Relaxed crystal structures

BaThO3 (Pnma), relaxed in r2SCAN:
{"group": "Pnma", "cell": {"a": 6.398, "b": 8.998, "c": 6.35}, "sites": [["Ba", "4c", 0.0309, 0.25, 0.4905], ["Th", "4a", 0, 0, 0], ["O", "4c", 0.471, 0.25, 0.593], ["O", "8d", 0.2112, 0.5502, 0.7113]]}

BaAs2O6 (P-31m), relaxed in r2SCAN:
{"group": "P-31m", "cell": {"a": 4.898, "c": 5.867}, "sites": [["Ba", "1a", 0, 0, 0], ["As", "2d", "1/3", "2/3", 0.5], ["O", "6k", 0.3874, 0, 0.3221]]}

BaBe4O5 (Cmcm), relaxed in r2SCAN:
{"group": "Cmcm", "cell": {"a": 8.584, "b": 4.76, "c": 9.129}, "sites": [["Ba", "4c", 0, 0.1775, 0.25], ["Be", "16h", 0.3402, 0.1811, 0.0845], ["O", "8g", 0.3408, 0.1847, 0.25], ["O", "8e", 0.1974, 0, 0], ["O", "4b", 0, 0.5, 0]]}

BaSiO3 (R-3m), relaxed in r2SCAN:
{"group": "R-3m", "cell": {"a": 5.552, "c": 19.966}, "sites": [["Ba", "3a", 0, 0, 0], ["Ba", "6c", 0, 0, 0.2135], ["Si", "3b", 0, 0, 0.5], ["Si", "6c", 0, 0, 0.3805], ["O", "9e", 0.5, 0, 0], ["O", "18h", 0.1413, -0.1413, 0.5583]]}

BaBe4O5 (Fmm2), relaxed in r2SCAN:
{"group": "Fmm2", "cell": {"a": 5.363, "b": 9.195, "c": 9.194}, "sites": [["Ba", "4a", 0, 0, 0], ["Be", "8b", 0.25, 0.25, 0.2371], ["Be", "8c", 0, 0.1729, 0.4908], ["O", "4a", 0, 0, 0.4965], ["O", "8b", 0.25, 0.25, 0.0701], ["O", "8c", 0, 0.2427, 0.3207]]}
